Relaxed point defects in BiIn2S4 (Imma)

Each is one defect in a periodic cell, named by the atoms that it adds and removes. Nearby atoms may have rearranged, and its site needn't be the most stable one. Unless it was free, the lattice is the bulk crystal's, which may come from another functional.

One In vacancy (Bi8In15S32), relaxed in r2SCAN+rVV10:
55
Lattice="-7.8757 8.094 0 7.8757 0 -11.2508 15.7514 -16.1879 -22.5015" pbc="T T T"
S 19.697 -12.349 -30.947
In 15.854 -10.068 -29.553
Bi 11.948 -8.014 -28.141
S 13.865 -10.039 -27.999
S 15.811 -12.008 -25.29
In 13.82 -10.117 -25.291
S 11.833 -8.223 -25.299
S 15.781 -8.394 -25.21
In 11.86 -6.07 -23.952
S 13.784 -10.195 -22.587
Bi 15.703 -16.108 -22.45
Bi 15.703 -12.219 -22.45
S 13.839 -14.164 -22.264
S 9.884 -6.07 -22.343
In 11.793 -10.163 -21.034
S 11.865 -7.962 -19.765
S 11.865 -4.178 -19.765
In 5.951 -6.07 -19.669
S 7.956 -7.884 -19.644
In 9.973 -6.07 -19.637
S 7.956 -4.255 -19.644
In 7.979 -2.071 -18.302
S 5.937 -6.07 -17.074
S 10 -6.07 -17.015
Bi 4.072 -4.125 -16.891
Bi 3.985 -0.013 -16.86
S 9.917 -10.109 -16.716
S 5.989 -2.101 -16.748
S 3.988 -0.298 -14.126
S 3.957 -3.916 -14.048
S 7.905 -3.745 -13.959
In 2.009 -2.015 -14.044
In 5.945 -2.022 -14.04
S 7.936 -0.131 -14.04
In 2.004 2.024 -14.046
S 1.982 -2.015 -11.372
S 5.909 -1.944 -11.337
S 5.943 -6.07 -11.153
Bi 0.038 -0.012 -11.225
Bi 0.038 4.061 -11.225
S 1.899 2.024 -11.075
In 3.917 -1.976 -9.784
In 1.931 2.024 -8.454
S 3.946 0.209 -8.445
In -1.924 2.024 -8.417
S 0.038 0.131 -8.321
S 0.038 3.918 -8.321
S -1.917 2.024 -5.683
S 2.016 2.024 -5.748
Bi -3.891 4.062 -5.609
S 2.041 -2.031 -5.465
In 0.044 2.024 -4.136
S -3.888 4.347 -2.875
In -5.867 6.063 -2.794
S -5.894 6.063 -0.121

One Bi vacancy (Bi7In16S32), relaxed in r2SCAN+rVV10:
55
Lattice="-7.8757 8.094 0 7.8757 0 -11.2508 15.7514 -16.1879 -22.5015" pbc="T T T"
In 21.721 -14.587 -31.077
S 19.729 -12.307 -30.98
S 15.751 -8.272 -31.046
In 15.751 -10.064 -29.375
S 13.758 -6.115 -28.464
S 13.72 -10.146 -27.924
S 15.751 -12.142 -25.454
S 11.93 -8.182 -25.276
In 13.809 -10.32 -25.223
S 15.751 -8.636 -25.24
In 9.818 -2.226 -25.223
In 11.796 -6.007 -23.877
S 9.82 -9.863 -22.56
Bi 15.751 -12.562 -22.527
S 13.854 -10.22 -22.546
S 9.773 -2.126 -22.546
S 9.82 -6.325 -22.443
In 11.796 -10.181 -21.126
S 7.876 -4.745 -19.891
In 9.782 -6.493 -19.826
S 11.93 -8.006 -19.727
S 11.774 -4.213 -19.729
In 7.876 -2.084 -18.539
S 9.869 -6.115 -17.213
S 5.845 2.052 -17.079
Bi 11.814 -8.094 -16.876
Bi 4.108 -4.047 -16.876
Bi 11.643 -4.047 -16.876
S 9.907 -10.146 -16.673
S 5.882 -1.979 -16.539
In 7.876 -6.01 -15.213
S 3.977 -3.881 -14.023
S 3.821 -0.088 -14.025
S 7.876 -3.349 -13.861
In 5.969 -1.601 -13.926
In 3.955 2.087 -12.626
Bi 7.876 -8.094 -11.251
S 5.931 -1.769 -11.309
S 5.978 -5.968 -11.206
S 5.931 1.769 -11.193
S 1.898 2.126 -11.206
Bi 0 4.468 -11.225
In 3.955 -2.087 -9.875
In 5.934 -5.868 -8.529
S 3.821 0.088 -8.477
S 0 0.542 -8.513
In 1.942 2.226 -8.529
S 0 4.048 -8.299
S 2.031 2.052 -5.828
Bi 3.938 0 -5.625
S 1.993 -1.979 -5.289
In 0 1.97 -4.377
S -3.977 4.213 -2.773
S 0 0.178 -2.707
In -5.969 6.493 -2.675
